Relaxed structures from a DFT study of gaseous SiF2(NHMe); name: difluoro(methylamido)silicon

They can include metastable forms and fragments. An ion may have rearranged or come apart. Learned potentials proposed many of the starting structures.

The neutral form of SiF2(NHMe) (1 C, 2 F, 4 H, 1 N and 1 Si atoms, doublet), relaxed in ωB97X-D3(BJ):
9
pbc="F F F"
Si -0.676 -0.202 1.44
F -1.622 -1.447 1.791
F -1.586 1.103 1.244
C 0.742 0.445 -0.883
N 0.066 -0.546 -0.052
H 0.345 1.436 -0.658
H 0.55 0.245 -1.94
H 1.824 0.464 -0.721
H 0.358 -1.497 -0.22

The cation of SiF2(NHMe) (1 C, 2 F, 4 H, 1 N and 1 Si atoms, charge +1, singlet), relaxed in ωB97X-D3(BJ):
9
pbc="F F F"
Si -0.984 -0.28 1.111
F -1.574 -1.414 1.966
F -1.509 1.136 1.405
C 0.762 0.468 -0.907
N 0.125 -0.552 -0.032
H 0.373 1.456 -0.664
H 0.534 0.237 -1.947
H 1.838 0.454 -0.742
H 0.436 -1.506 -0.19

The anion of SiF2(NHMe) (1 C, 2 F, 4 H, 1 N and 1 Si atoms, charge -1, singlet), relaxed in ωB97X-D3(BJ):
9
pbc="F F F"
Si -1.081 0.144 1.429
F -0.833 1.772 1.018
F 0.378 -0.007 2.262
C 0.602 -0.181 -0.841
N -0.547 -0.646 -0.086
H 1.411 0.046 -0.142
H 0.414 0.736 -1.424
H 0.974 -0.949 -1.536
H -1.318 -0.915 -0.68
